Relaxed structures from a DFT study of IrO(EtCp) adsorbed on Ir(211)

They can include metastable forms and reference structures, such as a clean host or a free molecule. Learned potentials proposed many of the starting structures, and made any amorphous part.

A slab (C7H9Ir73O), relaxed in rev-vdW-DF2 with the first 36 atoms held:
90
Lattice="10.5678 0 0 -2.1136 10.3543 0 0 0 25" pbc="T T F"
Ir 9.511 0.863 6
Ir 7.397 2.589 6
Ir 5.284 4.314 6
Ir 3.17 6.04 6
Ir 1.057 7.766 6
Ir -1.057 9.492 6
Ir 3.523 0 6.788
Ir 1.409 1.726 6.788
Ir -0.705 3.451 6.788
Ir 7.75 5.177 6.788
Ir 5.636 6.903 6.788
Ir 3.523 8.629 6.788
Ir 5.988 0.863 7.575
Ir 3.875 2.589 7.575
Ir 1.761 4.314 7.575
Ir -0.352 6.04 7.575
Ir 8.102 7.766 7.575
Ir 5.988 9.492 7.575
Ir 0 0 8.363
Ir 8.454 1.726 8.363
Ir 6.341 3.451 8.363
Ir 4.227 5.177 8.363
Ir 2.114 6.903 8.363
Ir 0 8.629 8.363
Ir 2.466 0.863 9.151
Ir 0.352 2.589 9.151
Ir 8.806 4.314 9.151
Ir 6.693 6.04 9.151
Ir 4.579 7.766 9.151
Ir 2.466 9.492 9.151
Ir 7.045 0 9.938
Ir 4.932 1.726 9.938
Ir 2.818 3.451 9.938
Ir 0.705 5.177 9.938
Ir -1.409 6.903 9.938
Ir 7.045 8.629 9.938
Ir 9.493 0.848 10.706
Ir 7.384 2.572 10.718
Ir 5.272 4.294 10.707
Ir 3.155 6.019 10.708
Ir 1.043 7.748 10.709
Ir -1.074 9.473 10.707
Ir 1.391 1.712 11.446
Ir 5.627 6.882 11.446
Ir 9.844 3.432 11.456
Ir 7.735 5.155 11.457
Ir 3.49 8.611 11.487
Ir 1.399 10.32 11.487
Ir 5.974 0.845 12.266
Ir 3.875 2.601 12.253
Ir 1.737 4.343 12.289
Ir -0.353 6.039 12.279
Ir 8.134 7.748 12.289
Ir 6 9.494 12.253
Ir 0.004 0.001 13.12
Ir 8.462 1.73 13.147
Ir 6.343 3.46 13.148
Ir 4.227 5.181 13.123
Ir 2.164 6.863 13.078
Ir -0.048 8.669 13.079
Ir 8.772 4.273 13.746
Ir 2.45 0.892 13.781
Ir 0.352 2.553 13.76
Ir 6.659 6.031 13.759
Ir 4.612 7.755 13.781
Ir 2.507 9.542 13.963
Ir 4.878 1.744 14.504
Ir 2.772 3.384 14.506
Ir 6.987 8.571 14.503
Ir 4.959 10.306 14.504
Ir 0.663 5.09 14.673
Ir 9.091 6.864 14.667
Ir 1.013 7.701 15.204
O 2.133 9.05 15.902
H -1.369 9.839 16.312
C -0.475 4.782 16.544
C 8.974 5.763 16.556
H -0.635 3.717 16.709
H 7.945 5.458 16.755
C 0.728 5.485 16.879
C -1.068 7.052 16.926
C 0.405 6.917 17.078
H 1.629 5.025 17.283
H 7.668 8.088 17.297
C -1.304 9.563 17.377
C 8.726 8.15 17.606
H -0.252 9.656 17.686
H 0.923 7.492 17.854
H -1.893 10.294 17.951
H 8.75 7.922 18.691

A slab (C7H9Ir73O), relaxed in rev-vdW-DF2 with the first 36 atoms held:
90
Lattice="10.5678 0 0 -2.1136 10.3543 0 0 0 25" pbc="T T F"
Ir 9.511 0.863 6
Ir 7.397 2.589 6
Ir 5.284 4.314 6
Ir 3.17 6.04 6
Ir 1.057 7.766 6
Ir -1.057 9.492 6
Ir 3.523 0 6.788
Ir 1.409 1.726 6.788
Ir -0.705 3.451 6.788
Ir 7.75 5.177 6.788
Ir 5.636 6.903 6.788
Ir 3.523 8.629 6.788
Ir 5.988 0.863 7.575
Ir 3.875 2.589 7.575
Ir 1.761 4.314 7.575
Ir -0.352 6.04 7.575
Ir 8.102 7.766 7.575
Ir 5.988 9.492 7.575
Ir 0 0 8.363
Ir 8.454 1.726 8.363
Ir 6.341 3.451 8.363
Ir 4.227 5.177 8.363
Ir 2.114 6.903 8.363
Ir 0 8.629 8.363
Ir 2.466 0.863 9.151
Ir 0.352 2.589 9.151
Ir 8.806 4.314 9.151
Ir 6.693 6.04 9.151
Ir 4.579 7.766 9.151
Ir 2.466 9.492 9.151
Ir 7.045 0 9.938
Ir 4.932 1.726 9.938
Ir 2.818 3.451 9.938
Ir 0.705 5.177 9.938
Ir -1.409 6.903 9.938
Ir 7.045 8.629 9.938
Ir 9.493 0.848 10.709
Ir 7.383 2.572 10.719
Ir 5.271 4.295 10.71
Ir 3.157 6.021 10.714
Ir 1.045 7.748 10.715
Ir -1.072 9.477 10.704
Ir 1.391 1.711 11.446
Ir 5.627 6.882 11.448
Ir 9.846 3.432 11.458
Ir 7.735 5.154 11.462
Ir 3.489 8.61 11.494
Ir 1.399 10.32 11.488
Ir 5.979 0.848 12.264
Ir 3.873 2.6 12.255
Ir 1.739 4.34 12.288
Ir -0.349 6.036 12.271
Ir 8.125 7.755 12.271
Ir 6 9.493 12.256
Ir 0.005 0.001 13.12
Ir 6.345 3.462 13.149
Ir 4.228 5.186 13.128
Ir 2.136 6.871 13.088
Ir -0.043 8.64 13.075
Ir 8.463 1.732 13.15
Ir 2.448 0.878 13.779
Ir 0.353 2.548 13.764
Ir 8.781 4.291 13.756
Ir 6.669 6.034 13.769
Ir 4.619 7.75 13.782
Ir 2.487 9.524 13.944
Ir 4.881 1.731 14.503
Ir 2.779 3.376 14.5
Ir 6.999 8.575 14.507
Ir 4.947 10.305 14.504
Ir 9.146 6.881 14.598
Ir 0.673 5.093 14.666
Ir 1.035 7.712 15.334
O 2.212 9.081 15.897
H -1.039 9.947 16.36
H 9.53 4.039 16.616
C -0.517 4.995 16.551
C -1.234 6.296 16.663
C 0.874 5.182 16.852
H 8.126 9.014 16.926
H 8.333 6.305 17.109
H 1.54 4.399 17.213
C 1.057 6.605 17.208
C -0.218 7.269 17.154
C -1.504 9.503 17.253
H 1.904 6.968 17.796
C -0.559 8.512 17.934
H -1.777 10.315 17.942
H 0.379 9.024 18.203
H -1.016 8.167 18.882

A slab (C7H9Ir73O), relaxed in rev-vdW-DF2 with the first 36 atoms held:
90
Lattice="10.5678 0 0 -2.1136 10.3543 0 0 0 25" pbc="T T F"
Ir 9.511 0.863 6
Ir 7.397 2.589 6
Ir 5.284 4.314 6
Ir 3.17 6.04 6
Ir 1.057 7.766 6
Ir -1.057 9.492 6
Ir 3.523 0 6.788
Ir 1.409 1.726 6.788
Ir -0.705 3.451 6.788
Ir 7.75 5.177 6.788
Ir 5.636 6.903 6.788
Ir 3.523 8.629 6.788
Ir 5.988 0.863 7.575
Ir 3.875 2.589 7.575
Ir 1.761 4.314 7.575
Ir -0.352 6.04 7.575
Ir 8.102 7.766 7.575
Ir 5.988 9.492 7.575
Ir 0 0 8.363
Ir 8.454 1.726 8.363
Ir 6.341 3.451 8.363
Ir 4.227 5.177 8.363
Ir 2.114 6.903 8.363
Ir 0 8.629 8.363
Ir 2.466 0.863 9.151
Ir 0.352 2.589 9.151
Ir 8.806 4.314 9.151
Ir 6.693 6.04 9.151
Ir 4.579 7.766 9.151
Ir 2.466 9.492 9.151
Ir 7.045 0 9.938
Ir 4.932 1.726 9.938
Ir 2.818 3.451 9.938
Ir 0.705 5.177 9.938
Ir -1.409 6.903 9.938
Ir 7.045 8.629 9.938
Ir 9.495 0.841 10.71
Ir 7.373 2.574 10.715
Ir 5.265 4.297 10.717
Ir 3.159 6.026 10.724
Ir 1.041 7.745 10.72
Ir -1.063 9.471 10.703
Ir 1.395 1.7 11.45
Ir 9.844 3.427 11.452
Ir 7.737 5.147 11.469
Ir 5.622 6.884 11.461
Ir 3.505 8.608 11.453
Ir 1.394 10.336 11.46
Ir 5.988 0.864 12.28
Ir 3.857 2.625 12.302
Ir 1.757 4.319 12.289
Ir -0.345 6.017 12.285
Ir 8.112 7.766 12.252
Ir 5.981 9.507 12.268
Ir 8.445 1.732 13.083
Ir 6.311 3.464 13.132
Ir 4.221 5.19 13.132
Ir 2.133 6.917 13.133
Ir 0.009 8.615 13.129
Ir -2.101 10.33 13.101
Ir 0.34 2.562 13.747
Ir 2.46 0.81 13.761
Ir 6.674 6.022 13.777
Ir 4.578 7.79 13.792
Ir 2.487 9.479 13.789
Ir 8.768 4.309 13.87
Ir 4.85 1.657 14.512
Ir 9.065 6.878 14.497
Ir 7.016 8.541 14.501
Ir 2.696 3.325 14.615
Ir 0.665 5.194 14.558
Ir 4.916 10.352 14.596
Ir 9.219 2.355 15.583
H 1.75 0.047 15.939
O 7.934 1.071 15.996
C 1.741 2.878 16.623
C 2.515 4.103 16.611
C 0.239 4.737 16.626
C 1.581 5.245 16.556
C 0.249 3.236 16.71
H 1.879 6.266 16.801
C 1.548 0.335 16.992
H -0.604 5.308 17.015
H 0.453 0.391 17.097
H 3.508 4.193 17.06
H 3.324 1.555 17.201
C 2.234 1.647 17.348
H -0.196 9.868 17.624
H -0.173 2.864 17.677
H 2.083 1.844 18.43

A slab (C7H9Ir73O), relaxed in rev-vdW-DF2 with the first 36 atoms held:
90
Lattice="10.5678 0 0 -2.1136 10.3543 0 0 0 25" pbc="T T F"
Ir 9.511 0.863 6
Ir 7.397 2.589 6
Ir 5.284 4.314 6
Ir 3.17 6.04 6
Ir 1.057 7.766 6
Ir -1.057 9.492 6
Ir 3.523 0 6.788
Ir 1.409 1.726 6.788
Ir -0.705 3.451 6.788
Ir 7.75 5.177 6.788
Ir 5.636 6.903 6.788
Ir 3.523 8.629 6.788
Ir 5.988 0.863 7.575
Ir 3.875 2.589 7.575
Ir 1.761 4.314 7.575
Ir -0.352 6.04 7.575
Ir 8.102 7.766 7.575
Ir 5.988 9.492 7.575
Ir 0 0 8.363
Ir 8.454 1.726 8.363
Ir 6.341 3.451 8.363
Ir 4.227 5.177 8.363
Ir 2.114 6.903 8.363
Ir 0 8.629 8.363
Ir 2.466 0.863 9.151
Ir 0.352 2.589 9.151
Ir 8.806 4.314 9.151
Ir 6.693 6.04 9.151
Ir 4.579 7.766 9.151
Ir 2.466 9.492 9.151
Ir 7.045 0 9.938
Ir 4.932 1.726 9.938
Ir 2.818 3.451 9.938
Ir 0.705 5.177 9.938
Ir -1.409 6.903 9.938
Ir 7.045 8.629 9.938
Ir 9.499 0.847 10.713
Ir 7.382 2.571 10.712
Ir 5.265 4.299 10.712
Ir 3.159 6.018 10.721
Ir 1.048 7.745 10.726
Ir -1.078 9.476 10.715
Ir 7.733 5.157 11.447
Ir 1.387 1.703 11.456
Ir 9.843 3.425 11.457
Ir 5.607 6.882 11.488
Ir 3.512 8.589 11.497
Ir 1.385 10.338 11.453
Ir 5.991 0.875 12.249
Ir 1.76 4.313 12.25
Ir 3.865 2.609 12.271
Ir -0.351 6.038 12.272
Ir 8.124 7.758 12.268
Ir 5.986 9.48 12.26
Ir 8.454 1.73 13.137
Ir 6.321 3.459 13.132
Ir 2.085 6.925 13.114
Ir 0.006 8.627 13.117
Ir 0.005 0.006 13.155
Ir 4.231 5.181 13.164
Ir 2.457 0.842 13.782
Ir 0.343 2.556 13.762
Ir 8.733 4.286 13.756
Ir 6.725 6.026 13.785
Ir 2.449 9.533 13.78
Ir 4.627 7.796 13.865
Ir 6.998 -0.001 14.506
Ir 4.873 1.677 14.505
Ir 2.785 3.419 14.534
Ir 0.595 5.052 14.539
Ir 7.05 8.6 14.506
Ir 9.132 6.829 14.569
Ir 2.892 5.899 15.45
O 4.185 7.251 15.724
H 0.146 9.431 16.021
C 0.215 5.259 16.619
C -0.457 6.595 16.551
H -0.353 4.398 16.987
H 9.093 6.693 16.98
C 0.526 7.583 16.964
C 1.597 5.492 17.113
C 0.263 9.044 17.057
C 1.732 6.933 17.29
H 2.301 9.785 17.26
H -0.735 9.195 17.51
H 2.099 4.756 17.749
H 3.164 0.572 17.782
H 2.58 7.426 17.762
C 1.33 9.863 17.776
H 1.464 9.537 18.818

A slab (C7H9Ir73O), relaxed in rev-vdW-DF2 with the first 36 atoms held:
90
Lattice="10.5678 0 0 -2.1136 10.3543 0 0 0 25" pbc="T T F"
Ir 9.511 0.863 6
Ir 7.397 2.589 6
Ir 5.284 4.314 6
Ir 3.17 6.04 6
Ir 1.057 7.766 6
Ir -1.057 9.492 6
Ir 3.523 0 6.788
Ir 1.409 1.726 6.788
Ir -0.705 3.451 6.788
Ir 7.75 5.177 6.788
Ir 5.636 6.903 6.788
Ir 3.523 8.629 6.788
Ir 5.988 0.863 7.575
Ir 3.875 2.589 7.575
Ir 1.761 4.314 7.575
Ir -0.352 6.04 7.575
Ir 8.102 7.766 7.575
Ir 5.988 9.492 7.575
Ir 0 0 8.363
Ir 8.454 1.726 8.363
Ir 6.341 3.451 8.363
Ir 4.227 5.177 8.363
Ir 2.114 6.903 8.363
Ir 0 8.629 8.363
Ir 2.466 0.863 9.151
Ir 0.352 2.589 9.151
Ir 8.806 4.314 9.151
Ir 6.693 6.04 9.151
Ir 4.579 7.766 9.151
Ir 2.466 9.492 9.151
Ir 7.045 0 9.938
Ir 4.932 1.726 9.938
Ir 2.818 3.451 9.938
Ir 0.705 5.177 9.938
Ir -1.409 6.903 9.938
Ir 7.045 8.629 9.938
Ir 9.5 0.85 10.718
Ir 7.391 2.57 10.71
Ir 5.282 4.292 10.704
Ir 3.158 6.025 10.706
Ir 1.037 7.752 10.707
Ir -1.079 9.474 10.73
Ir 1.391 1.706 11.455
Ir 9.848 3.438 11.466
Ir 7.719 5.171 11.506
Ir 5.634 6.887 11.47
Ir 3.514 8.602 11.474
Ir 1.381 10.336 11.46
Ir 1.762 4.32 12.249
Ir 6.01 0.867 12.253
Ir 3.865 2.597 12.273
Ir -0.341 6.04 12.285
Ir 8.081 7.766 12.277
Ir 6.012 9.473 12.288
Ir 4.247 5.177 13.012
Ir 6.358 3.424 13.078
Ir 2.08 6.941 13.066
Ir -0.025 8.628 13.134
Ir 0.01 0.008 13.152
Ir 8.472 1.725 13.157
Ir 2.462 0.877 13.782
Ir 0.34 2.567 13.779
Ir 8.843 4.301 13.786
Ir 4.537 7.791 13.81
Ir 2.435 9.487 13.772
Ir 6.653 5.914 14.095
Ir 4.881 1.647 14.51
Ir 9.118 6.847 14.538
Ir 4.832 10.329 14.493
Ir 2.833 3.381 14.577
Ir 0.717 5.175 14.568
Ir 6.952 8.588 14.595
Ir 4.226 5.833 15.457
O 2.412 5.048 15.77
H 5.775 3.12 16.019
C 7.063 5.784 16.28
H 8.117 3.916 16.366
C 8.261 6.7 16.444
C 5.815 6.575 16.588
C 6.276 8.017 16.579
C 7.714 8.067 16.609
C 7.285 4.416 16.903
C 6.113 3.46 17.027
H 5.651 8.788 17.035
H 8.301 8.882 17.035
H 9.041 6.367 17.145
H 5.239 3.909 17.525
H 5.291 6.301 17.545
H 6.405 2.564 17.595
H 7.675 4.614 17.924
